Relaxed structures: amorphous Al34Hf33Ti33 oxide

A learned potential made each cell by melting and quenching, and DFT then relaxed it at 0 K.

A cell of the glass, with its volume free (Al12Hf12O66Ti12), relaxed in r2SCAN+rVV10:
102
Lattice="10.5818 0 0 0 10.5818 0 0 0 10.5818" pbc="T T T"
O 9.655 1.331 0.031
O 1.644 0.981 0.109
O 4.23 9.562 0.112
Ti 3.096 5.385 0.276
Hf 8.599 8.431 0.481
O 8.868 6.529 0.617
Hf 0.518 2.707 0.662
O 4.229 6.814 0.652
O 10.557 4.891 0.854
O 4.341 4.211 1.012
O 10.413 9.4 1.119
O 7.801 10.189 1.063
Al 8.595 4.871 1.207
Hf 7.889 1.583 1.445
O 6.509 3.11 1.559
O 9.18 3.192 1.737
O 5.912 8.576 1.697
O 2.291 8.455 1.905
O 2.421 5.506 2.13
Ti 3.964 8.948 2.14
O 1.295 2.896 2.434
Al 0.672 8.59 2.447
Al 5.196 3.749 2.452
Al 0.695 5.3 2.474
O 0.057 6.95 2.646
O 8.469 8.408 2.749
Ti 6.955 9.536 2.743
O 6.544 0.851 2.869
O 8.353 5.401 2.953
O 3.908 10.492 2.952
O 9.429 1.121 3.149
O 4.162 2.598 3.255
O 5.461 5.104 3.46
Al 4.979 1.073 3.645
O 4.442 7.807 3.585
Ti 9.52 2.911 3.709
Al 2.45 2.887 3.774
Hf 3.649 6.007 3.84
Ti 8.989 6.913 3.821
O 0.081 4.501 4.01
O 0.483 9.434 3.974
O 7.789 3.186 4.079
O 6.132 9.425 4.441
O 2.563 4.45 4.647
Ti 7.18 4.813 4.782
O 7.243 6.761 4.764
O 2.068 7.04 4.757
Ti 9.874 0.211 4.901
O 2.092 1.64 4.891
Al 5.689 7.733 4.989
O 10.105 6.796 5.232
O 5.108 1.249 5.431
O 8.285 10.344 5.378
O 9.884 2.071 5.455
Ti 1.424 8.678 5.511
O 4.623 6.442 5.663
O 5.835 4.162 5.817
Hf 1.092 5.529 5.755
O 2.878 9.596 5.798
O 8.44 4.514 6.274
Hf 3.145 0.949 6.367
O 0.149 9.848 6.361
Hf 6.404 10.373 6.351
Al 9.64 3.274 6.716
O 5.989 8.389 6.651
Al 5.728 2.662 6.762
O 0.678 3.898 6.979
O 7.087 1.588 7.072
O 3.973 2.989 7.052
O 2.668 5.422 7.207
O 8.812 7.95 7.198
Hf 4.804 5.331 7.326
O 1.127 7.701 7.291
O 4.525 0.137 7.761
Al 10.24 8.774 7.806
O 6.664 6.117 7.945
Ti 7.256 7.967 7.918
O 2.13 1.481 8.031
Hf 2.367 3.588 8.178
O 6.161 3.697 8.219
O 7.319 9.931 8.157
O 9.005 2.915 8.297
Ti 7.996 4.742 8.456
O 4.059 7.56 8.679
Al 2.259 7.674 8.694
O 9.897 10.378 8.676
Hf 8.261 1.083 8.76
O 9.553 5.52 8.755
O 4.027 4.735 9.228
O 1.858 9.375 9.25
Hf 3.385 0.382 9.427
O 10.04 8.072 9.567
O 6.919 8.018 9.849
O 1.654 6.484 9.901
O 4.264 1.992 9.994
O 7.018 1.715 10.144
O 1.796 3.737 10.087
Al 10.412 6.298 10.097
Hf 5.644 3.356 10.182
Ti 5.049 8.017 10.171
Ti 0.431 10.283 10.189
O 7.569 4.511 10.286

A cell of the glass, with its volume free (Al12Hf12O66Ti12), relaxed in r2SCAN+rVV10:
102
Lattice="10.4255 0 0 0 10.4255 0 0 0 10.4255" pbc="T T T"
O 0.92 0.963 0.04
O 4.582 4.302 0.168
Ti 2.916 5.427 0.271
O 4.063 6.948 0.302
O 5.137 1.982 0.425
O 1.91 3.509 0.461
O 4.47 9.811 0.461
Hf 7.538 1.423 0.616
O 8.576 9.917 0.763
Ti 6.334 4.672 0.86
Ti 9.796 6.177 0.856
Al 3.637 2.912 1.096
Hf 7.57 8.228 1.223
O 1.476 6.074 1.286
O 8.023 6.209 1.351
O 3.03 1.296 1.516
O 9.418 1.9 1.485
Ti 3.771 8.507 1.48
Al 4.722 0.726 1.738
O 10.174 4.287 1.694
O 2 9.027 1.673
O 7.353 3.329 1.823
O 6.499 0.316 2.047
Hf 1.227 0.643 2.137
O 3.212 4.303 2.247
O 5.832 7.929 2.342
Al 1.416 4.166 2.404
O 10.166 7.395 2.543
O 5.623 5.2 2.563
O 4.859 2.353 2.787
Ti 8.843 3.168 2.868
O 1.205 2.482 2.966
Ti 1.487 7.051 2.986
O 4.306 9.802 2.964
O 3.44 7.459 3.148
O 8.028 8.712 3.311
O 10.133 10.351 3.373
Ti 4.498 3.789 3.669
Ti 5.264 6.695 3.703
O 1.425 5.386 3.841
Hf 6.332 9.7 3.845
O 8.943 4.589 3.914
Al 9.755 8.581 3.945
O 2.251 0.359 4.075
O 8.032 1.975 4.102
O 1.378 8.321 4.321
Ti 3.056 9.193 4.4
O 2.983 3.283 4.729
O 4.035 5.613 4.664
O 5.255 0.788 4.839
Al 1.827 1.937 4.811
O 5.247 8.327 4.942
Ti 9.36 0.73 5.026
O 0.062 2.271 5.047
O 6.499 6.095 5.072
O 9.474 7.09 5.103
O 5.732 3.641 5.156
Ti 6.472 1.913 5.331
Al 2.356 4.869 5.314
O 7.538 0.073 5.505
Hf 8.356 5.533 5.481
O 9.851 9.435 5.638
O 3.266 8.952 6.27
O 1.052 4.319 6.446
Ti 5.137 5.222 6.423
O 1.975 1.44 6.539
Al 10.25 2.941 6.739
O 8.725 3.974 6.846
O 3.356 5.036 6.84
Al 4.978 8.437 6.751
O 9.292 1.365 6.857
Hf 9.826 7.892 6.959
O 6.445 1.902 7.179
O 8.428 6.458 7.442
O 5.406 6.797 7.428
O 1.202 7.354 7.353
O 6.103 9.494 7.535
Hf 7.725 0.357 7.706
O 5.916 4.279 7.747
Al 2.417 8.496 7.808
Al 2.122 4.234 7.929
O 9.012 9.258 8.225
Hf 2.222 1.236 8.409
O 0.728 2.916 8.429
O 3.331 3.027 8.538
Hf 7.873 4.812 8.548
O 4.145 0.692 8.567
O 4.042 8.387 8.585
O 1.43 9.725 8.598
Hf 5.284 2.472 8.838
O 2.189 5.518 9.141
Al 5.242 9.788 9.207
Al 5.297 7.115 9.296
O 6.564 0.635 9.415
O 9.01 1.285 9.43
O 7.123 3.289 9.819
O 9.487 4.804 9.779
O 6.501 5.819 9.79
Hf 10.05 9.855 9.818
O 6.359 8.389 9.996
Hf 10.416 2.944 10.384
O 9.752 7.751 10.381

A cell of the glass, with its volume free (Al12Hf12O66Ti12), relaxed in r2SCAN+rVV10:
102
Lattice="10.5233 0 0 0 10.5233 0 0 0 10.5233" pbc="T T T"
O 9.273 0.186 0.065
O 4.654 6.329 0.054
O 10.036 6.911 0.283
O 1.983 7.76 0.545
O 1.672 1.752 0.683
O 4.285 9.683 0.81
O 7.879 8.185 0.882
Ti 5.942 2.282 1.018
O 2.669 4.259 0.963
O 10.496 4.149 1.095
Hf 6.403 5.481 1.097
Hf 1.269 5.906 1.154
Hf 3.861 7.763 1.293
O 6.497 0.593 1.396
O 4.032 1.572 1.599
O 7.539 3.431 1.564
O 10.351 9.178 1.719
Hf 8.168 9.951 1.702
Al 9.167 7.345 1.961
O 5.27 4.182 2.159
O 8.147 5.846 2.174
Ti 9.002 4.204 2.262
O 5.625 6.979 2.345
Al 2.292 1.706 2.36
O 2.91 6.309 2.375
O 2.198 10.453 2.409
Ti 4.685 10.513 2.656
O 0.091 6.448 2.76
Al 0.825 9.611 3.102
O 0.789 2.126 3.215
O 3.956 8.703 3.191
O 8.443 0.875 3.307
O 8.704 8.509 3.287
Hf 3.86 4.772 3.389
O 6.206 9.644 3.519
O 5.481 1.587 3.559
O 3.095 2.783 3.633
O 9.369 3.568 3.883
Al 9.843 1.616 4.038
Ti 5.453 7.749 4.026
O 1.498 8.33 4.147
O 1.872 4.92 4.217
O 3.609 0.326 4.466
O 0.094 10.491 4.491
O 4.466 6.262 4.638
Ti 0.895 6.475 4.581
Hf 6.935 0.839 4.728
Al 4.236 1.989 4.927
Hf 1.439 3.12 4.903
Al 8.403 8.564 4.966
Ti 2.99 9.234 4.972
O 4.903 3.738 5.051
O 7.014 7.449 5.081
O 10.095 5.776 5.432
O 7.607 2.598 5.561
O 10.303 2.184 5.675
O 4.404 8.421 5.713
O 7.662 9.899 5.881
O 7.657 5.054 6.021
O 5.416 1.261 6.139
O 2.878 2.422 6.159
Ti 6.279 3.77 6.214
O 2.034 6.653 6.221
O 9.681 8.538 6.191
Al 0.173 10.023 6.239
Hf 9.335 3.921 6.311
O 1.926 9.687 6.544
Al 6.992 6.562 6.591
Ti 3.935 6.63 6.724
O 0.939 4.075 6.879
O 5.536 5.725 7.034
Al 2.46 3.43 7.521
O 9.762 0.202 7.602
Al 8.455 9.319 7.562
O 3.242 5.012 7.818
O 7.586 7.618 7.817
O 5.89 3.124 7.9
Ti 1.116 6.13 7.899
O 8.494 3.4 7.99
Hf 5.68 0.989 8.136
O 9.8 5.919 8.127
O 3.757 7.745 8.064
Al 2.646 9.163 8.141
O 7.371 0.027 8.406
O 3.986 10.446 8.406
O 1.25 7.801 8.511
O 9.339 8.612 9.023
Ti 8.93 1.242 9.133
O 2.732 2.808 9.138
Al 7.159 3.735 9.14
O 10.433 2.369 9.302
Ti 8.736 6.849 9.252
O 1.804 10.049 9.504
O 1.505 5.226 9.605
Hf 3.754 4.665 9.837
O 7.568 5.429 9.821
O 5.059 1.602 9.949
O 7.5 2.173 9.947
Hf 3.299 0.694 10.31
Ti 1.05 3.207 10.319
O 5.637 3.969 10.268
Hf 0.338 8.909 10.264

A cell of the glass, with its volume free (Al12Hf12O66Ti12), relaxed in r2SCAN+rVV10:
102
Lattice="10.5199 0 0 0 10.5199 0 0 0 10.5199" pbc="T T T"
O 3.899 6.784 0.25
O 4.992 3.94 0.386
O 1.016 8.187 0.42
Hf 3.086 3.015 0.626
Hf 5.227 10.254 0.613
Ti 8.455 6.355 0.789
O 1.036 2.578 0.933
O 8.341 4.445 0.87
Ti 2.316 6.417 0.886
Ti 1.534 9.817 0.877
Al 8.202 1.304 1.126
O 6.83 2.418 1.108
O 5.951 8.456 1.21
Ti 10.075 3.759 1.306
O 3.257 9.941 1.465
O 2.601 4.703 1.634
O 8.846 7.921 1.558
O 10.428 5.487 1.838
Hf 6.386 4.21 1.894
O 7.083 6.097 2.235
O 8.171 0.036 2.326
O 9.223 2.376 2.293
O 0.551 10.225 2.303
O 3.175 2.061 2.512
O 2.006 7.204 2.603
O 5.32 0.229 2.679
Al 6.437 7.632 2.709
Al 3.572 0.382 2.934
Hf 9.58 9.115 2.957
O 4.95 3.938 3.327
Al 6.817 10.378 3.422
Ti 0.829 5.772 3.482
O 4.938 7.399 3.459
O 7.464 3.68 3.687
O 0.857 3.825 3.813
O 7.381 8.714 3.848
Al 8.495 2.27 3.929
O 10.301 7.448 3.901
Hf 2.966 3.577 4.008
Hf 3.25 7.573 4.234
O 3.14 9.785 4.229
O 2.538 5.568 4.289
O 7.26 1.095 4.538
Ti 6.049 3.897 4.947
O 9.478 9.795 4.909
O 2.52 1.956 5.218
O 9.76 2.189 5.191
O 10.327 5.489 5.185
Al 0.09 3.744 5.603
O 6.273 5.478 5.578
O 1.63 7.769 5.68
Al 7.97 9.153 5.678
O 4.756 1.154 5.844
O 4.211 3.919 5.769
Ti 10.333 7.198 5.791
Ti 3.178 0.258 5.871
O 4.027 6.871 6.037
Al 10.005 0.637 6.086
O 6.312 9.569 6.077
Al 6.534 1.023 6.286
O 6.958 2.855 6.306
O 1.068 10.326 6.302
O 8.601 7.661 6.458
O 1.529 3.812 6.651
O 8.336 0.301 6.778
O 3.773 9.192 6.923
Hf 3.187 2.803 7.245
O 9.647 4.085 7.185
Hf 5.012 5.444 7.237
Ti 2.624 7.334 7.205
Al 8.002 3.623 7.565
O 0.492 6.673 7.568
O 2.786 0.919 7.715
Ti 5.439 9.376 7.771
O 2.984 5.633 7.91
O 10.407 1.258 7.991
O 7.086 5.084 7.975
O 5.981 0.675 8.064
Ti 1.29 10.208 8.13
O 4.855 3.502 8.235
O 5.542 7.195 8.228
Hf 7.737 6.978 8.339
Hf 0.842 4.755 8.388
O 7.331 8.955 8.54
O 1.933 8.503 8.554
O 10.095 9.315 8.742
Hf 8.407 0.171 8.823
O 7.809 2.377 8.795
O 2.157 3.182 9.151
Al 0.388 7.661 9.287
O 9.32 6.749 9.568
O 4.761 9.136 9.57
Ti 0.378 1.994 9.708
Hf 5.949 2.436 9.653
O 10.189 3.739 9.803
O 1.545 0.456 9.944
O 1.281 6.027 9.902
O 6.931 6.621 10.232
Al 5.376 7.523 10.196
O 7.023 0.4 10.415
O 4.337 1.46 10.42
O 9.479 1.043 10.455
